Relaxed crystal structures

SrHg5In (I-4m2), relaxed in r2SCAN:
{"group": "I-4m2", "cell": {"a": 8.057, "c": 5.666}, "sites": [["Sr", "2a", 0, 0, 0], ["Hg", "2c", 0, 0.5, 0.25], ["Hg", "8g", 0.3082, 0.3082, 0], ["In", "2d", 0, 0.5, 0.75]]}

Rb2Hg3In (R-3m), relaxed in r2SCAN:
{"group": "R-3m", "cell": {"a": 6.735, "c": 14.853}, "sites": [["Rb", "6c", 0, 0, 0.3759], ["Hg", "9d", 0.5, 0, 0.5], ["In", "3a", 0, 0, 0]]}

Rb2Hg2InPb (C2/m), relaxed in r2SCAN:
{"group": "C2/m", "cell": {"a": 10.891, "b": 6.831, "c": 6.401, "beta": 123.4}, "sites": [["Rb", "4i", 0.6204, 0, 0.3731], ["Hg", "4e", 0.25, 0.25, 0], ["In", "2a", 0, 0, 0], ["Pb", "2c", 0, 0, 0.5]]}

Cs2Hg2InPb (C2/m), relaxed in r2SCAN:
{"group": "C2/m", "cell": {"a": 11.247, "b": 7.147, "c": 6.41, "beta": 123.4}, "sites": [["Cs", "4i", 0.6197, 0, 0.3711], ["Hg", "4e", 0.25, 0.25, 0], ["In", "2a", 0, 0, 0], ["Pb", "2c", 0, 0, 0.5]]}

Cs2Hg3In (R-3m), relaxed in r2SCAN:
{"group": "R-3m", "cell": {"a": 6.993, "c": 15.106}, "sites": [["Cs", "6c", 0, 0, 0.3749], ["Hg", "9d", 0.5, 0, 0.5], ["In", "3a", 0, 0, 0]]}

Cs2Hg3In3 (P-6m2), relaxed in r2SCAN:
{"group": "P-6m2", "cell": {"a": 8.704, "c": 4.847}, "sites": [["Cs", "1c", "1/3", "2/3", 0], ["Cs", "1f", "2/3", "1/3", 0.5], ["Hg", "3j", 0.8749, 0.1251, 0], ["In", "3k", 0.1202, 0.8798, 0.5]]}

CsRbHg3In (R3m), relaxed in r2SCAN:
{"group": "R3m", "cell": {"a": 6.879, "c": 14.941}, "sites": [["Cs", "3a", 0, 0, 0.375], ["Rb", "3a", 0, 0, 0.6241], ["Hg", "9b", 0.4986, 0.5014, 0.4973], ["In", "3a", 0, 0, -0.0027]]}

Ba2Hg4CdIn (R-3m), relaxed in r2SCAN:
{"group": "R-3m", "cell": {"a": 5.464, "c": 27.119}, "sites": [["In", "3a", 0, 0, 0], ["Cd", "3b", 0, 0, 0.5], ["Ba", "6c", 0, 0, 0.2505], ["Hg", "6c", 0, 0, 0.1278], ["Hg", "6c", 0, 0, 0.3754]]}
